Relaxed structures: Cmce P(010) on I4/mmm Sr2ZnN2(001)

6 cells of P(010) on 6 of Sr2ZnN2(001), with [10-1] along [1-10]; the film is strained by +3.0% and −2.8% in the plane and +0.3% along its normal. The learned potential PET-MAD placed the film on the substrate, for up to three pairs of terminations. DFT then relaxed up to 6 Å on each side of the interface, with the rest of the substrate held and the rest of the film rigid, and the same atoms of each slab alone.

The interface (N48P120Sr48Zn24), relaxed in r2SCAN+rVV10:
240
Lattice="3.8412 3.8412 0 -11.5236 11.5236 0 0 0 64" pbc="T T F"
Sr -3.836 3.843 7.088
Sr 0.005 3.843 7.088
Sr -7.677 7.684 7.088
Sr -3.836 7.684 7.088
Sr -11.518 11.525 7.088
Sr -7.677 11.525 7.088
N -1.917 1.92 7.378
N -5.758 5.762 7.378
N -1.917 5.762 7.378
N -9.6 9.603 7.378
N -5.758 9.603 7.378
N -9.6 13.444 7.378
Zn -1.919 1.922 9.198
Zn 1.922 1.922 9.198
Zn -5.76 5.763 9.198
Zn -1.919 5.763 9.198
Zn -9.601 9.604 9.198
Zn -5.76 9.604 9.198
N 1.92 1.92 11.022
N -1.921 5.762 11.022
N 1.92 5.762 11.022
N -5.763 9.603 11.022
N -1.922 9.603 11.022
N -5.763 13.444 11.022
Sr -0.004 3.841 11.204
Sr 3.837 3.841 11.204
Sr -3.845 7.682 11.204
Sr -0.004 7.682 11.204
Sr -7.686 11.523 11.204
Sr -3.845 11.523 11.204
Sr -1.921 1.921 13.548
Sr 1.921 1.921 13.548
Sr -5.762 5.762 13.548
Sr -1.921 5.762 13.548
Sr -9.603 9.603 13.548
Sr -5.762 9.603 13.548
N 0 0 13.744
N -3.841 3.841 13.744
N 0 3.841 13.744
N -7.682 7.682 13.744
N -3.841 7.682 13.744
N -7.682 11.524 13.744
Zn 0 0 15.57
Zn -3.841 3.841 15.57
Zn 0 3.841 15.57
Zn -7.682 7.682 15.57
Zn -3.841 7.682 15.57
Zn -7.682 11.524 15.57
N 0 0 17.397
N -3.841 3.841 17.397
N 0 3.841 17.397
N -7.682 7.682 17.397
N -3.841 7.682 17.397
N -7.682 11.524 17.397
Sr -1.921 1.921 17.593
Sr 1.921 1.921 17.593
Sr -5.762 5.762 17.593
Sr -1.921 5.762 17.593
Sr -9.603 9.603 17.593
Sr -5.762 9.603 17.593
Sr 0 0 19.94
Sr -3.841 3.841 19.94
Sr 0 3.841 19.94
Sr -7.682 7.682 19.94
Sr -3.841 7.682 19.94
Sr -7.682 11.524 19.94
N -1.921 1.921 20.136
N 1.921 1.921 20.136
N -5.762 5.762 20.136
N -1.921 5.762 20.136
N -9.603 9.603 20.136
N -5.762 9.603 20.136
Zn -1.921 1.921 21.962
Zn 1.921 1.921 21.962
Zn -5.762 5.762 21.962
Zn -1.921 5.762 21.962
Zn -9.603 9.603 21.962
Zn -5.762 9.603 21.962
N -1.921 1.921 23.789
N 1.921 1.921 23.789
N -5.762 5.762 23.789
N -1.921 5.762 23.789
N -9.603 9.603 23.789
N -5.762 9.603 23.789
Sr 0 0 23.985
Sr -3.841 3.841 23.985
Sr 0 3.841 23.985
Sr -7.682 7.682 23.985
Sr -3.841 7.682 23.985
Sr -7.682 11.524 23.985
Sr -1.921 5.768 26.337
Sr 1.919 5.76 26.323
Sr -9.605 13.435 26.335
Sr -5.764 5.768 26.358
Sr -5.763 9.601 26.364
Sr -5.763 13.434 26.356
N -3.841 3.847 26.478
N -0.001 3.841 26.456
N -3.841 7.686 26.515
N -7.687 11.516 26.512
N -3.844 11.522 26.526
N -7.686 15.357 26.475
Zn -0.005 3.836 28.273
Zn 3.815 3.816 28.296
Zn -3.826 3.853 28.3
Zn -3.827 7.685 28.346
Zn -7.711 11.506 28.342
Zn -3.85 11.517 28.361
N -3.808 3.842 30.099
N -0.01 3.828 30.067
N 3.785 3.812 30.093
N -7.737 11.51 30.147
N -3.816 7.666 30.152
N -3.859 11.511 30.169
Sr 1.913 5.749 30.433
Sr 1.835 1.899 30.493
Sr -1.852 5.755 30.502
Sr -5.682 5.731 30.596
Sr -5.779 9.59 30.6
Sr -5.867 13.447 30.593
P -1.044 1.261 33.531
P 1.72 3.203 33.503
P -1.806 4.4 33.492
P -3.603 5.714 33.499
P 0.952 6.343 33.535
P -6.837 6.963 33.473
P -2.436 7.582 33.45
P -4.193 8.954 33.487
P -7.401 10.185 33.481
P -9.161 11.555 33.453
P -4.755 12.176 33.476
P -7.999 13.423 33.495
P -0.216 1.277 35.632
P 0.878 3.171 35.611
P -0.963 4.431 35.601
P -4.351 5.665 35.626
P 0.136 6.323 35.641
P -6.107 7.027 35.606
P -1.661 7.635 35.578
P -4.92 8.882 35.624
P -6.67 10.252 35.616
P -9.937 11.496 35.58
P -5.485 12.108 35.608
P -7.244 13.466 35.619
P -1.26 2.844 38.85
P 3.221 3.484 38.85
P -1.9 6.045 38.85
P -7.022 8.606 38.85
P -2.541 9.246 38.85
P -7.662 11.807 38.85
P -3.029 4.175 38.858
P 1.452 4.815 38.858
P -3.67 7.375 38.858
P -8.791 9.936 38.858
P -4.31 10.576 38.858
P -9.431 13.137 38.858
P 1.298 1.567 40.965
P -0.469 2.897 40.957
P -3.824 4.128 40.965
P 0.658 4.768 40.965
P -1.109 6.098 40.957
P -4.464 7.329 40.965
P -6.231 8.659 40.957
P -1.749 9.299 40.957
P -9.585 9.89 40.965
P -5.104 10.53 40.965
P -6.871 11.86 40.957
P -7.511 15.061 40.957
P -0.94 1.243 44.195
P 1.772 3.214 44.203
P -1.58 4.444 44.195
P -3.349 5.775 44.203
P 1.132 6.415 44.203
P -6.702 7.005 44.195
P -2.22 7.645 44.195
P -3.99 8.976 44.203
P -7.342 10.206 44.195
P -9.111 11.537 44.203
P -4.63 12.177 44.203
P -7.982 13.407 44.195
P -0.149 1.296 46.302
P 0.978 3.168 46.311
P -0.789 4.497 46.302
P -4.144 5.729 46.311
P 0.338 6.369 46.311
P -5.911 7.058 46.302
P -1.429 7.698 46.302
P -4.784 8.93 46.311
P -6.551 10.259 46.302
P -9.905 11.49 46.311
P -5.424 12.13 46.311
P -7.191 13.46 46.302
P -1.26 2.844 49.54
P 3.221 3.484 49.54
P -3.029 4.175 49.548
P 1.452 4.815 49.548
P -1.9 6.045 49.54
P -3.67 7.375 49.548
P -7.022 8.606 49.54
P -2.541 9.246 49.54
P -8.791 9.936 49.548
P -4.31 10.576 49.548
P -7.662 11.807 49.54
P -9.431 13.137 49.548
P -0.469 2.897 51.647
P -1.109 6.098 51.647
P -6.231 8.659 51.647
P -1.749 9.299 51.647
P -6.871 11.86 51.647
P -7.511 15.061 51.647
P 1.298 1.567 51.656
P -3.824 4.128 51.656
P 0.658 4.768 51.656
P -4.464 7.329 51.656
P -9.585 9.89 51.656
P -5.104 10.53 51.656
P -1.001 1.24 54.873
P 1.716 3.211 54.882
P -1.641 4.441 54.873
P -3.406 5.771 54.882
P 1.075 6.412 54.882
P -6.762 7.002 54.873
P -2.281 7.642 54.873
P -4.046 8.973 54.882
P -7.403 10.203 54.873
P -9.168 11.533 54.882
P -4.686 12.174 54.882
P -8.043 13.404 54.873
P -0.204 1.291 56.962
P 0.911 3.162 56.969
P -0.844 4.492 56.962
P -4.211 5.723 56.969
P 0.271 6.363 56.969
P -5.965 7.053 56.962
P -1.484 7.693 56.962
P -4.851 8.924 56.969
P -6.606 10.254 56.962
P -9.972 11.485 56.969
P -5.491 12.125 56.969
P -7.246 13.455 56.962

The strained slab of Cmce P(010) alone (P120), relaxed in r2SCAN+rVV10:
120
Lattice="3.8412 3.8412 0 -11.5236 11.5236 0 0 0 38.4" pbc="T T F"
P -1.061 1.225 7.458
P 1.654 3.191 7.465
P -1.701 4.426 7.458
P -3.468 5.752 7.465
P 1.014 6.391 7.465
P -6.823 6.987 7.458
P -2.341 7.627 7.458
P -4.108 8.952 7.465
P -7.462 10.188 7.457
P -9.229 11.513 7.465
P -4.748 12.154 7.465
P -8.103 13.389 7.457
P -0.27 1.271 9.566
P 0.864 3.145 9.575
P -0.91 4.471 9.567
P -4.258 5.706 9.575
P 0.224 6.346 9.575
P -6.032 7.033 9.566
P -1.55 7.673 9.566
P -4.897 8.906 9.575
P -6.672 10.233 9.566
P -10.019 11.468 9.575
P -5.538 12.108 9.575
P -7.312 13.435 9.566
P -1.238 2.85 12.794
P 3.244 3.49 12.794
P -3.007 4.18 12.802
P 1.474 4.821 12.802
P -1.878 6.051 12.794
P -3.647 7.381 12.802
P -7 8.611 12.794
P -2.518 9.252 12.794
P -8.769 9.942 12.802
P -4.287 10.582 12.802
P -7.64 11.812 12.794
P -9.409 13.143 12.802
P 1.32 1.573 14.91
P -0.447 2.903 14.901
P -3.801 4.134 14.91
P 0.68 4.774 14.91
P -1.087 6.104 14.901
P -4.441 7.335 14.91
P -6.208 8.664 14.901
P -1.727 9.305 14.901
P -9.563 9.896 14.91
P -5.082 10.536 14.91
P -6.849 11.865 14.901
P -7.489 15.066 14.901
P -0.918 1.249 18.139
P 1.794 3.22 18.147
P -1.558 4.45 18.139
P -3.327 5.781 18.147
P 1.154 6.421 18.147
P -6.679 7.011 18.139
P -2.198 7.651 18.139
P -3.967 8.982 18.147
P -7.32 10.212 18.139
P -9.089 11.543 18.147
P -4.608 12.183 18.147
P -7.96 13.413 18.139
P -0.127 1.302 20.246
P -0.767 4.503 20.246
P -5.888 7.064 20.246
P -1.407 7.704 20.246
P -6.528 10.265 20.246
P -7.169 13.466 20.246
P 1 3.173 20.255
P -4.121 5.734 20.255
P 0.36 6.375 20.255
P -4.761 8.935 20.255
P -9.883 11.496 20.255
P -5.402 12.136 20.255
P -1.238 2.85 23.484
P 3.244 3.49 23.484
P -3.007 4.18 23.492
P 1.474 4.821 23.492
P -1.878 6.051 23.484
P -3.647 7.381 23.492
P -7 8.611 23.484
P -2.518 9.252 23.484
P -8.769 9.942 23.492
P -4.287 10.582 23.492
P -7.64 11.812 23.484
P -9.409 13.143 23.492
P 1.32 1.573 25.6
P -0.447 2.903 25.591
P -3.801 4.134 25.6
P 0.68 4.774 25.6
P -1.087 6.104 25.591
P -4.441 7.335 25.6
P -6.208 8.664 25.591
P -1.727 9.305 25.591
P -9.563 9.896 25.6
P -5.082 10.536 25.6
P -6.849 11.865 25.591
P -7.489 15.066 25.591
P -0.978 1.246 28.818
P 1.738 3.216 28.826
P -1.618 4.447 28.818
P -3.384 5.777 28.826
P 1.098 6.418 28.826
P -6.74 7.008 28.818
P -2.259 7.648 28.818
P -4.024 8.978 28.826
P -7.38 10.209 28.818
P -9.145 11.539 28.826
P -4.664 12.179 28.826
P -8.02 13.41 28.818
P -0.181 1.297 30.907
P 0.933 3.168 30.913
P -0.821 4.498 30.907
P -4.188 5.729 30.913
P 0.293 6.369 30.913
P -5.943 7.059 30.907
P -1.462 7.699 30.907
P -4.828 8.93 30.913
P -6.583 10.26 30.907
P -9.95 11.491 30.913
P -5.469 12.131 30.913
P -7.223 13.461 30.907
